Relaxed structures from a DFT study of C on Se's site in Ge4Se3S (P-1)

They can include metastable forms and reference structures, such as a clean host or a free molecule. Learned potentials proposed many of the starting structures, and made any amorphous part.

A periodic cell (CGe32S8Se23, charge -2), relaxed in HSE06:
64
Lattice="-11.7588 0.0165 -0.0215 3.5389 -2.9523 -10.8487 -3.7098 -11.5476 0.0072" pbc="T T T"
Ge -4.647 -4.701 -9.617
Ge -5.918 -13.441 -9.463
Ge -1.099 -7.652 -9.461
Ge -7.007 -7.604 -9.495
Ge -3.46 -10.579 -9.406
Ge -9.347 -10.541 -9.362
Ge 1.366 -4.788 -9.363
Se -8.42 -13.763 -9.213
Se -5.983 -10.913 -9.185
Se -3.594 -8.051 -9.19
Se -9.498 -7.978 -9.205
Se -7.107 -5.084 -9.213
Se -1.186 -5.124 -9.223
Se -2.36 -13.815 -9.11
Se -0.068 -11.018 -9.089
Ge -11.531 -13.592 -8.887
S -4.125 -5.138 -7.169
S -8.939 -10.912 -7.034
S -2.995 -10.944 -7.038
Se -6.581 -7.984 -7.014
Se -0.68 -7.924 -6.969
S -9.971 -5.069 -7.04
Se -1.802 -2.22 -6.986
C -7.397 -2.4 -6.94
Ge -1.766 -4.775 -6.753
Ge -2.99 -13.357 -6.718
Ge -6.581 -10.539 -6.702
Ge -0.629 -10.479 -6.701
Ge -4.073 -7.51 -6.714
Ge -9.892 -7.444 -6.705
Ge -7.469 -4.43 -6.658
Ge -5.402 -1.933 -6.662
Ge -8.45 -1.551 -5.439
Ge -10.218 -9.753 -4.168
Ge -11.271 -3.981 -4.217
Ge -6.837 -12.637 -4.123
Ge -4.347 -9.753 -4.104
Ge -2.058 -6.985 -4.107
Ge -7.951 -6.869 -4.139
Ge -5.44 -3.921 -4.13
Se -10.042 -12.27 -3.965
S -8.9 -3.712 -4.005
Se -4.298 -12.271 -3.786
S -7.846 -9.284 -3.794
Se -11.299 -6.534 -3.844
Se -5.418 -6.456 -3.847
S -3.083 -3.521 -3.781
S -1.989 -9.354 -3.718
Se -10.742 -9.404 -1.663
Se -11.806 -3.585 -1.703
Se -6.017 -3.549 -1.672
Se -9.407 -0.706 -1.71
Se -4.899 -9.329 -1.64
Se -8.376 -6.422 -1.636
Se -2.495 -6.432 -1.619
Ge -8.552 -3.833 -1.625
Se -3.59 -0.634 -1.623
Ge -7.417 -9.651 -1.434
Ge -4.986 -6.816 -1.353
Ge -2.57 -3.895 -1.431
Ge -6.123 -1.018 -1.446
Ge -13.254 -9.815 -1.327
Ge -10.857 -6.871 -1.348
Ge -0.062 -1.065 -1.265

A periodic cell (CGe32S8Se23, net moment 2 μB), relaxed in HSE06:
64
Lattice="-11.7588 0.0165 -0.0215 3.5389 -2.9523 -10.8487 -3.7098 -11.5476 0.0072" pbc="T T T"
Ge -4.909 -4.454 -10.149
Ge -5.992 -13.375 -9.463
Ge -1.126 -7.642 -9.469
Ge -7.026 -7.534 -9.487
Ge -3.49 -10.498 -9.44
Ge -9.31 -10.567 -9.345
Ge 1.362 -4.843 -9.321
Se -8.526 -13.661 -9.209
Se -6.014 -10.859 -9.187
Se -9.498 -7.994 -9.215
Se -3.612 -7.999 -9.165
Se -1.171 -5.133 -9.152
Se -7.214 -4.965 -9.234
Se -0.043 -11.087 -9.057
Se -2.322 -13.844 -9.04
Ge -11.585 -13.579 -8.746
S -4.095 -5.111 -7.07
S -8.942 -10.912 -7.008
S -3.02 -10.92 -7.047
Se -0.657 -8.005 -6.966
Se -6.6 -7.907 -7.008
S -9.917 -5.122 -7.006
Se -1.778 -2.186 -6.97
C -7.383 -2.426 -6.855
Ge -3 -13.283 -6.665
Ge -6.583 -10.476 -6.686
Ge -0.676 -10.52 -6.668
Ge -9.849 -7.515 -6.699
Ge -1.801 -4.78 -6.663
Ge -4.066 -7.433 -6.646
Ge -7.456 -4.494 -6.643
Ge -5.38 -1.921 -6.619
Ge -8.428 -1.615 -5.366
Ge -10.272 -9.721 -4.157
Ge -7.925 -6.896 -4.169
Ge -11.281 -3.953 -4.226
Ge -5.359 -3.995 -4.191
Ge -4.378 -9.729 -4.07
Ge -2.056 -6.971 -4.09
Ge -3.085 -1.135 -4.133
Se -10.126 -12.287 -3.993
S -8.877 -3.639 -4.021
Se -4.274 -12.268 -3.777
S -7.893 -9.312 -3.81
Se -11.285 -6.495 -3.841
Se -5.389 -6.516 -3.828
S -3.017 -3.556 -3.781
S -2.002 -9.365 -3.7
Se -8.361 -6.402 -1.657
Se -11.799 -3.585 -1.705
Se -5.955 -3.583 -1.705
Se -10.765 -9.365 -1.647
Se -4.919 -9.357 -1.595
Se -2.49 -6.452 -1.596
Ge -8.475 -3.851 -1.606
Se -9.47 -0.653 -1.592
Se -3.621 -0.657 -1.635
Ge -6.109 -1.081 -1.451
Ge -7.445 -9.665 -1.442
Ge -2.564 -3.915 -1.414
Ge -13.288 -9.671 -1.335
Ge -10.851 -6.816 -1.343
Ge -4.986 -6.828 -1.328
Ge -0.191 -1.084 -1.264

A periodic cell (CGe32S8Se23), relaxed in DD-RSH-CAM:
64
Lattice="-11.7588 0.0165 -0.0215 3.5389 -2.9523 -10.8487 -3.7098 -11.5476 0.0072" pbc="T T T"
Ge -5.885 -13.421 -9.563
Ge -1.093 -7.659 -9.561
Ge -6.958 -7.631 -9.556
Ge -3.486 -10.56 -9.451
Ge -4.518 -4.79 -9.488
Ge -9.237 -10.581 -9.371
Ge 1.465 -4.894 -9.39
Se -1.105 -5.137 -9.269
Se -2.344 -13.857 -9.156
Se -8.343 -13.813 -9.216
Se -6.004 -10.898 -9.227
Se -9.468 -8.028 -9.233
Se -3.597 -8.032 -9.25
Se -7.021 -5.126 -9.185
Se -0.036 -11.007 -9.125
Ge -11.875 -13.297 -8.553
C -7.226 -2.499 -7.19
S -3.034 -10.893 -7.053
Se -6.544 -8.007 -7.052
S -4.036 -5.163 -7.118
S -9.921 -5.09 -7.068
Se -1.752 -2.239 -7.059
S -8.926 -10.932 -7.039
Se -0.67 -7.947 -7.035
Ge -1.655 -4.787 -6.772
Ge -6.545 -10.555 -6.718
Ge -4.023 -7.564 -6.743
Ge -9.862 -7.484 -6.728
Ge -7.459 -4.437 -6.711
Ge -5.355 -1.904 -6.725
Ge -3.014 -13.287 -6.577
Ge -0.683 -10.441 -6.581
Ge -10.235 -9.735 -4.179
Ge -4.358 -9.74 -4.191
Ge -7.906 -6.928 -4.224
Ge -2.024 -6.933 -4.177
Ge -11.31 -3.952 -4.178
Ge -5.43 -3.969 -4.202
Ge -3.131 -1.195 -4.223
Ge -8.997 -1.146 -4.145
Se -10.189 -12.283 -3.876
Se -4.289 -12.298 -3.91
S -7.859 -9.346 -3.855
Se -11.259 -6.492 -3.878
Se -5.383 -6.51 -3.894
S -1.963 -9.352 -3.845
S -3.045 -3.596 -3.833
S -8.929 -3.549 -3.834
Se -10.754 -9.361 -1.681
Se -4.873 -9.391 -1.7
Se -8.343 -6.454 -1.694
Se -2.476 -6.47 -1.669
Se -11.842 -3.586 -1.687
Se -5.954 -3.608 -1.682
Se -9.424 -0.673 -1.671
Se -3.529 -0.69 -1.696
Ge -13.276 -9.677 -1.484
Ge -7.395 -9.705 -1.491
Ge -2.614 -3.93 -1.46
Ge -4.973 -6.865 -1.397
Ge -10.836 -6.824 -1.363
Ge -8.478 -3.923 -1.449
Ge -6.021 -1.083 -1.362
Ge -0.177 -1.076 -1.395

A periodic cell (CGe32S8Se23, charge -1, net moment 1 μB), relaxed in DD-RSH-CAM:
64
Lattice="-11.7588 0.0165 -0.0215 3.5389 -2.9523 -10.8487 -3.7098 -11.5476 0.0072" pbc="T T T"
Ge -4.669 -4.68 -9.663
Ge -5.921 -13.422 -9.478
Ge -1.09 -7.661 -9.461
Ge -7.006 -7.613 -9.518
Ge -9.347 -10.562 -9.371
Ge -3.455 -10.573 -9.416
Ge 1.367 -4.799 -9.353
Se -8.428 -13.74 -9.223
Se -5.986 -10.898 -9.2
Se -9.495 -7.993 -9.201
Se -3.584 -8.048 -9.188
Se -7.124 -5.083 -9.218
Se -1.175 -5.133 -9.194
Se -2.369 -13.822 -9.022
Se -0.068 -11.028 -9.033
Ge -11.544 -13.599 -8.89
S -4.132 -5.114 -7.173
S -8.92 -10.938 -7.028
S -3.017 -10.92 -7.023
Se -6.586 -7.978 -7.019
Se -0.679 -7.955 -6.952
S -9.933 -5.094 -7.021
Se -1.81 -2.194 -6.967
C -7.397 -2.411 -6.923
Ge -6.555 -10.539 -6.689
Ge -9.875 -7.479 -6.688
Ge -4.078 -7.486 -6.701
Ge -1.786 -4.766 -6.716
Ge -7.491 -4.465 -6.667
Ge -5.399 -1.911 -6.675
Ge -3.011 -13.311 -6.646
Ge -0.656 -10.489 -6.649
Ge -8.428 -1.585 -5.411
Ge -10.231 -9.75 -4.189
Ge -7.928 -6.886 -4.177
Ge -11.26 -3.96 -4.227
Ge -5.406 -3.954 -4.165
Ge -3.093 -1.12 -4.15
Ge -4.342 -9.754 -4.109
Ge -2.046 -6.988 -4.115
Se -10.072 -12.299 -4.006
S -8.875 -3.663 -4.03
Se -11.273 -6.513 -3.854
Se -5.388 -6.489 -3.857
Se -4.279 -12.279 -3.78
S -7.858 -9.304 -3.83
S -3.05 -3.551 -3.79
S -1.981 -9.367 -3.724
Se -10.734 -9.406 -1.672
Se -8.36 -6.407 -1.666
Se -11.783 -3.594 -1.703
Se -5.981 -3.564 -1.687
Se -9.403 -0.708 -1.665
Se -4.902 -9.351 -1.634
Se -2.487 -6.447 -1.615
Ge -8.517 -3.824 -1.619
Se -3.609 -0.64 -1.645
Ge -7.427 -9.65 -1.457
Ge -6.125 -1.04 -1.453
Ge -2.556 -3.908 -1.422
Ge -13.252 -9.793 -1.323
Ge -10.843 -6.859 -1.342
Ge -4.984 -6.831 -1.347
Ge -0.069 -1.076 -1.236

A periodic cell (CGe32S8Se23, charge -2), relaxed in DD-RSH-CAM:
64
Lattice="-11.7588 0.0165 -0.0215 3.5389 -2.9523 -10.8487 -3.7098 -11.5476 0.0072" pbc="T T T"
Ge -4.641 -4.7 -9.623
Ge -5.916 -13.441 -9.469
Ge -1.097 -7.654 -9.468
Ge -7.01 -7.607 -9.504
Ge -3.456 -10.58 -9.407
Ge -9.345 -10.543 -9.365
Ge 1.371 -4.797 -9.369
Se -8.423 -13.758 -9.218
Se -5.982 -10.911 -9.187
Se -9.502 -7.982 -9.208
Se -3.595 -8.049 -9.189
Se -7.104 -5.083 -9.218
Se -1.184 -5.122 -9.222
Se -2.365 -13.818 -9.111
Se -0.07 -11.021 -9.092
Ge -11.535 -13.593 -8.893
S -4.123 -5.144 -7.163
S -8.935 -10.914 -7.032
S -2.992 -10.947 -7.032
Se -6.583 -7.981 -7.012
Se -0.681 -7.922 -6.965
S -9.969 -5.072 -7.037
Se -1.805 -2.22 -6.984
C -7.396 -2.4 -6.941
Ge -2.987 -13.358 -6.708
Ge -6.576 -10.54 -6.69
Ge -0.628 -10.481 -6.691
Ge -4.071 -7.513 -6.699
Ge -9.89 -7.446 -6.695
Ge -1.766 -4.775 -6.742
Ge -7.464 -4.433 -6.653
Ge -5.396 -1.936 -6.655
Ge -8.453 -1.546 -5.448
Ge -10.221 -9.75 -4.177
Ge -11.272 -3.981 -4.23
Ge -6.842 -12.64 -4.13
Ge -4.347 -9.753 -4.11
Ge -2.063 -6.987 -4.121
Ge -7.957 -6.865 -4.15
Ge -5.44 -3.915 -4.141
Se -10.045 -12.269 -3.962
S -8.901 -3.702 -4.006
Se -4.299 -12.274 -3.785
S -7.848 -9.281 -3.798
Se -11.302 -6.535 -3.846
Se -5.419 -6.451 -3.848
S -3.079 -3.525 -3.789
S -1.989 -9.355 -3.723
Se -10.744 -9.403 -1.659
Se -11.813 -3.587 -1.705
Se -6.023 -3.554 -1.669
Se -9.402 -0.711 -1.719
Se -4.9 -9.332 -1.635
Se -8.371 -6.422 -1.632
Se -2.49 -6.43 -1.621
Ge -8.56 -3.83 -1.618
Se -3.582 -0.626 -1.621
Ge -7.423 -9.643 -1.428
Ge -2.58 -3.89 -1.429
Ge -6.117 -1.02 -1.432
Ge -13.258 -9.817 -1.327
Ge -10.855 -6.865 -1.338
Ge -4.984 -6.816 -1.344
Ge -0.059 -1.068 -1.258

A periodic cell (CGe32S8Se23), relaxed in DD-RSH-CAM:
64
Lattice="-11.7588 0.0165 -0.0215 3.5389 -2.9523 -10.8487 -3.7098 -11.5476 0.0072" pbc="T T T"
Ge -4.903 -4.459 -10.158
Ge -5.984 -13.377 -9.469
Ge -1.126 -7.636 -9.474
Ge -7.024 -7.545 -9.499
Ge -3.484 -10.506 -9.441
Ge -9.312 -10.573 -9.348
Ge 1.365 -4.843 -9.324
Se -8.517 -13.664 -9.21
Se -6.01 -10.858 -9.186
Se -9.502 -8 -9.215
Se -3.611 -8.004 -9.156
Se -1.174 -5.123 -9.153
Se -7.213 -4.981 -9.24
Se -0.045 -11.078 -9.054
Se -2.327 -13.847 -9.036
Ge -11.573 -13.585 -8.767
S -4.098 -5.109 -7.064
S -8.942 -10.911 -7.004
S -3.024 -10.914 -7.039
Se -0.666 -7.997 -6.963
Se -6.604 -7.912 -7.006
S -9.92 -5.118 -7
Se -1.792 -2.184 -6.967
C -7.385 -2.424 -6.861
Ge -3.006 -13.283 -6.657
Ge -6.582 -10.482 -6.673
Ge -0.677 -10.517 -6.657
Ge -9.856 -7.511 -6.691
Ge -1.803 -4.774 -6.653
Ge -4.07 -7.43 -6.633
Ge -7.46 -4.491 -6.64
Ge -5.382 -1.92 -6.613
Ge -8.436 -1.608 -5.377
Ge -10.272 -9.722 -4.167
Ge -7.923 -6.9 -4.177
Ge -5.36 -3.991 -4.206
Ge -11.277 -3.95 -4.24
Ge -4.38 -9.727 -4.076
Ge -2.054 -6.974 -4.101
Ge -3.088 -1.138 -4.14
Se -10.124 -12.288 -3.988
S -8.875 -3.639 -4.019
Se -4.272 -12.267 -3.782
S -7.891 -9.317 -3.816
Se -11.28 -6.494 -3.841
Se -5.382 -6.514 -3.83
S -3.018 -3.562 -3.786
S -2.002 -9.368 -3.71
Se -8.36 -6.403 -1.654
Se -11.801 -3.587 -1.706
Se -5.954 -3.588 -1.703
Se -10.763 -9.368 -1.643
Se -4.917 -9.363 -1.588
Se -2.49 -6.446 -1.599
Ge -8.477 -3.849 -1.6
Se -9.466 -0.654 -1.601
Se -3.613 -0.648 -1.633
Ge -7.448 -9.655 -1.437
Ge -2.568 -3.907 -1.41
Ge -6.102 -1.082 -1.44
Ge -13.291 -9.669 -1.336
Ge -10.852 -6.817 -1.331
Ge -4.987 -6.831 -1.317
Ge -0.188 -1.085 -1.257

A periodic cell (CGe32S8Se23, charge -1, atomic moments summing to 0.7 μB), relaxed in r2SCAN+rVV10:
64
Lattice="-11.7588 0.0165 -0.0215 3.5389 -2.9523 -10.8487 -3.7098 -11.5476 0.0072" pbc="T T T"
Ge -4.635 -4.698 -9.629
Ge -5.899 -13.429 -9.464
Ge -1.086 -7.668 -9.456
Ge -6.989 -7.621 -9.508
Ge -9.344 -10.567 -9.375
Ge -3.45 -10.575 -9.41
Ge 1.375 -4.797 -9.36
Se -8.402 -13.763 -9.202
Se -5.972 -10.903 -9.194
Se -3.586 -8.051 -9.198
Se -9.48 -8.001 -9.206
Se -7.093 -5.094 -9.196
Se -1.165 -5.136 -9.189
Se -2.364 -13.825 -9.046
Se -0.063 -11.035 -9.045
Ge -11.539 -13.603 -8.916
S -4.114 -5.129 -7.148
S -8.917 -10.932 -7.031
S -3.016 -10.919 -7.013
Se -6.567 -7.979 -7.017
Se -0.657 -7.955 -6.956
S -9.936 -5.097 -7.026
Se -1.799 -2.208 -6.965
C -7.4 -2.405 -6.933
Ge -2.992 -13.317 -6.661
Ge -6.548 -10.542 -6.69
Ge -0.649 -10.498 -6.655
Ge -9.859 -7.489 -6.699
Ge -4.058 -7.51 -6.706
Ge -1.761 -4.771 -6.713
Ge -7.486 -4.463 -6.662
Ge -5.396 -1.917 -6.664
Ge -8.439 -1.585 -5.433
Ge -10.257 -9.744 -4.193
Ge -7.942 -6.888 -4.183
Ge -5.405 -3.951 -4.164
Ge -11.274 -3.95 -4.224
Ge -6.791 -12.657 -4.135
Ge -4.356 -9.755 -4.091
Ge -2.061 -6.977 -4.108
Se -10.111 -12.294 -4.003
S -8.878 -3.64 -4.028
Se -11.294 -6.504 -3.858
Se -5.406 -6.488 -3.853
Se -4.272 -12.275 -3.773
S -7.876 -9.31 -3.835
S -3.041 -3.548 -3.799
S -1.99 -9.363 -3.731
Se -10.758 -9.391 -1.682
Se -8.367 -6.399 -1.672
Se -11.799 -3.583 -1.702
Se -5.993 -3.552 -1.689
Se -9.42 -0.694 -1.698
Se -4.916 -9.346 -1.613
Se -2.492 -6.447 -1.606
Ge -8.524 -3.817 -1.608
Se -3.622 -0.635 -1.639
Ge -7.448 -9.652 -1.458
Ge -6.145 -1.03 -1.454
Ge -10.85 -6.846 -1.354
Ge -2.565 -3.908 -1.43
Ge -13.272 -9.792 -1.331
Ge -4.993 -6.824 -1.344
Ge -0.072 -1.065 -1.234
